Relaxed structures: In0.125Ga0.875N/Al0.5Ga0.5N on GaN(10−10)

Each layer is strained to the substrate's lattice, and an alloy is one quasirandom cell.

A superlattice of the two layers (Al16Ga44In4N64), relaxed in r2SCAN:
128
Lattice="10.362 0 0 0 6.364 0 0 0 22.0632" pbc="T T T"
N 0.628 1.711 0.807
Ga 3.915 1.621 0.882
Ga 9.056 1.617 0.941
N 0.604 4.655 0.86
Ga 3.928 4.742 0.897
Ga 9.039 4.75 0.949
N 5.87 1.596 0.966
N 5.881 4.768 0.972
N 3.359 0 1.719
In 1.258 0.007 1.851
Ga 6.53 0.003 1.886
N 8.493 0.005 1.901
Ga 1.3 3.177 1.865
N 3.267 3.181 1.893
Ga 6.479 3.179 1.919
N 8.422 3.178 1.92
In 3.926 0 3.735
N 0.669 3.179 3.732
N 6.036 0 3.762
Ga 9.051 0.001 3.788
Ga 3.878 3.182 3.772
N 5.839 3.182 3.772
Ga 9.085 3.181 3.758
N 0.634 0.002 3.858
Ga 1.271 1.601 4.726
Ga 6.525 1.609 4.714
N 8.458 1.609 4.717
Ga 1.271 4.762 4.722
Ga 6.525 4.755 4.714
N 8.459 4.755 4.716
N 3.207 1.677 4.771
N 3.208 4.687 4.772
N 0.609 1.494 6.529
N 0.611 4.871 6.528
Ga 3.928 1.586 6.563
N 5.882 1.586 6.561
Ga 9.051 1.57 6.572
Ga 3.928 4.779 6.568
N 5.882 4.778 6.562
Ga 9.052 4.794 6.572
N 3.372 3.18 7.441
Ga 1.305 0.001 7.518
N 3.272 0.003 7.534
Ga 6.477 0.001 7.527
N 8.416 0 7.535
Ga 6.527 3.182 7.499
N 8.487 3.182 7.523
In 1.271 3.182 7.564
N 0.658 0.005 9.379
Ga 3.873 0.004 9.414
N 5.836 0.002 9.382
Ga 9.074 0.003 9.373
N 6.037 3.182 9.374
Ga 9.037 3.179 9.416
In 3.928 3.173 9.451
N 0.622 3.177 9.577
Ga 6.502 1.573 10.341
N 8.447 1.571 10.337
Ga 6.514 4.793 10.328
N 8.457 4.793 10.33
Ga 1.27 1.554 10.409
Ga 1.255 4.809 10.397
N 3.187 4.878 10.412
N 3.21 1.481 10.466
Al 3.847 1.572 12.223
N 5.77 1.631 12.169
Ga 9.063 1.596 12.182
N 5.829 4.734 12.163
Ga 3.855 4.789 12.219
Ga 9.062 4.768 12.18
N 0.667 1.579 12.267
N 0.673 4.785 12.257
N 3.209 0.034 13.134
Ga 6.432 0.004 13.057
N 8.39 0.001 13.058
N 3.196 3.146 13.094
Al 1.281 3.184 13.094
Al 6.438 3.177 13.059
N 8.359 3.18 13.099
Al 1.295 6.363 13.111
N 5.761 3.185 14.83
N 0.614 3.225 14.872
Al 3.848 3.188 14.877
Al 9.052 3.188 14.866
N 0.675 6.323 14.888
Al 3.841 6.357 14.903
N 5.75 6.362 14.879
Ga 9.064 6.358 14.878
N 3.26 1.598 15.734
N 8.431 1.626 15.741
N 8.412 4.737 15.748
Ga 1.286 1.598 15.765
Ga 6.449 1.595 15.757
Al 1.289 4.766 15.776
N 3.221 4.766 15.771
Ga 6.436 4.769 15.768
N 0.68 1.587 17.618
Ga 3.862 1.586 17.587
N 5.834 1.553 17.606
Ga 9.056 1.584 17.588
N 0.694 4.777 17.578
Al 3.84 4.778 17.575
N 5.762 4.812 17.604
Ga 9.067 4.779 17.582
Al 1.297 3.186 18.441
N 3.213 3.219 18.466
Ga 6.437 3.19 18.478
N 8.399 3.187 18.471
N 3.196 6.326 18.484
Al 1.283 6.36 18.471
Al 6.442 6.355 18.485
N 8.366 6.358 18.514
N 0.681 3.148 20.208
N 0.622 0.037 20.253
Al 3.852 0 20.265
N 5.765 0.001 20.254
Al 9.062 0.003 20.281
Al 3.845 3.18 20.25
N 5.753 3.18 20.302
Ga 9.077 3.18 20.286
Al 1.286 1.609 21.121
N 3.212 1.6 21.104
Ga 1.291 4.757 21.127
N 3.269 4.763 21.117
Ga 6.462 1.586 21.174
N 8.423 1.556 21.16
Ga 6.461 4.777 21.175
N 8.43 4.809 21.16
